Relaxed point defects in Ag5Nb8O24 (P2/m)

Each is one defect in a periodic cell, named by the atoms that it adds and removes. Nearby atoms may have rearranged, and its site needn't be the most stable one. Unless it was free, the lattice is the bulk crystal's, which may come from another functional.

One O vacancy (Ag10Nb16O47), relaxed in r2SCAN:
73
Lattice="0.367 8.6183 -6.7814 -9.3618 0 -6.2832 18.7237 17.2367 12.5664" pbc="T T T"
Nb -6.945 8.382 -11.41
O -8.26 7.078 -10.814
O -5.689 8.761 -9.714
O -3.457 10.206 -8.582
O -1.361 8.897 -7.098
O -6.28 3.955 -6.633
Ag -4.356 7.23 -6.491
Ag -2.254 8.906 -5.253
O -1.002 11.356 -5.007
Nb 2.628 17.177 -4.884
Nb -2.421 4.245 -4.648
O -3.672 2.792 -4.494
O 1.47 15.7 -4.25
O 1.332 9.868 -4.248
O 1.369 12.854 -4.031
O -3.485 5.598 -3.663
Nb 0.334 11.286 -3.614
Nb 4.989 18.918 -3.545
Nb -4.89 1.795 -3.356
Nb 5.106 15.504 -3.41
O -0.983 4.673 -3.224
O 3.74 11.716 -3.22
Nb 0.235 6.136 -3.113
O 3.941 17.279 -3.107
O 3.804 14.405 -2.736
O -0.972 7.438 -2.645
Nb 2.6 12.954 -2.051
O 6.124 18.741 -1.927
O 1.291 11.484 -1.83
O 6.192 15.862 -1.817
O 1.336 5.911 -1.665
Ag 2.646 8.768 -1.613
O 8.098 16.989 -0.574
O 3.449 12.616 -0.505
Ag 4.787 10.401 -0.35
Ag 7.349 15.134 -0.33
O 6.606 13.306 -0.088
O 1.73 8.623 0.206
Ag 5.728 17.977 0.192
Ag 2.291 5.367 1.13
O 8.425 14.405 1.18
O 8.608 20.325 1.178
O 3.678 9.993 1.528
O 3.785 7.179 1.588
Nb 7.099 12.788 1.652
O 5.805 11.483 2.221
O 10.748 18.567 2.168
O 5.853 14.269 2.411
O 10.896 21.626 2.497
O 6.03 8.646 2.806
Nb 9.597 19.842 2.819
Nb 9.452 14.71 2.94
O 8.344 13.039 3.234
O 13.198 20.246 3.416
O 8.344 16.053 3.581
O 13.265 23.096 3.648
O 8.431 10.225 3.902
Nb 12.13 21.704 4.108
O 15.363 24.708 4.18
Nb 7.261 8.906 4.455
O 10.545 14.276 4.456
O 10.557 20.215 4.522
Ag 11.646 19.337 6.004
Ag 9.388 11.535 6.177
O 10.902 17.483 6.229
O 16.2 22.316 6.415
O 12.828 18.519 7.413
Ag 11.719 12.952 7.522
O 12.774 15.625 7.794
O 15.111 17.209 8.676
Nb 14.119 15.601 9.222
O 17.541 18.89 9.79
Nb 16.448 17.396 10.589
